Relaxed structures: Fd-3m MgAl2O4(100) on Fm-3m PbS(100)

1 cell of MgAl2O4(100) on 2 of PbS(100), with [01-1] along [001]; the film is strained by +4.3% and +4.3% in the plane and −4.9% along its normal. The learned potential PET-MAD placed the film on the substrate, for up to three pairs of terminations. DFT then relaxed up to 6 Å on each side of the interface, with the rest of the substrate held and the rest of the film rigid, and the same atoms of each slab alone.

The strained slab of Fd-3m MgAl2O4(100) alone (18 Al, 9 Mg and 36 O atoms), relaxed in r2SCAN+rVV10:
63
Lattice="4.2033 4.2033 0 -4.2033 4.2033 0 0 0 32" pbc="T T F"
O -0.315 6.458 6.931
O 0.897 1.099 7.47
Al -1.77 6.019 7.564
Mg 0.863 7.476 7.988
Al 0.129 1.888 9.169
O 0.365 3.79 9.159
O 2.342 6.033 9.212
O -1.947 6.396 9.299
O 4.064 4.167 9.423
Al 2.158 4.096 9.474
Mg -0.769 5.058 10.238
O -0.013 1.835 11.111
Al -1.954 2.039 11.184
O -2.086 3.964 11.241
Al -4.066 4.093 11.228
O 2.329 4.295 11.26
O 0.305 6.343 11.272
Mg 1.165 3.011 12.183
O -2.088 2.152 13.085
O -3.906 3.961 13.085
Al -1.947 4.106 13.132
Al 0.155 6.208 13.132
O 0.014 4.254 13.178
O -1.805 6.062 13.178
Mg -0.896 0.954 14.09
Al 0.155 4.106 15.049
O -1.801 4.249 15.002
O 0.008 6.067 15.002
Al -1.947 6.208 15.049
O 0.301 2.147 15.095
O 2.11 3.964 15.096
Mg -2.998 3.055 16.009
O 2.115 2.152 16.92
O 0.297 3.961 16.919
O 0.014 0.051 17.013
O -1.805 1.858 17.013
Al 0.155 2.005 16.966
Al 2.256 4.106 16.966
Mg -0.896 5.157 17.924
O 0.008 1.864 18.837
O 2.403 4.249 18.837
Al -1.947 2.004 18.884
O -2.093 3.964 18.93
Al -4.049 4.106 18.884
O 0.301 6.351 18.93
Mg 1.162 3.095 19.831
O -3.915 3.954 20.741
O -2.091 2.143 20.772
Al -1.959 4.126 20.783
O -1.754 6.139 20.751
Al 0.19 6.214 20.829
O -0.013 4.272 20.899
Mg 3.206 5.03 21.765
Al -1.957 6.308 22.54
O -1.883 4.403 22.589
O 0.343 2.006 22.708
Al 0.034 4.118 22.841
O -0.018 6.121 22.808
O 1.939 3.901 22.851
Mg -2.808 3.369 23.985
Al -0.064 1.794 24.434
O -0.805 3.318 24.545
O -3.826 4.536 25.059
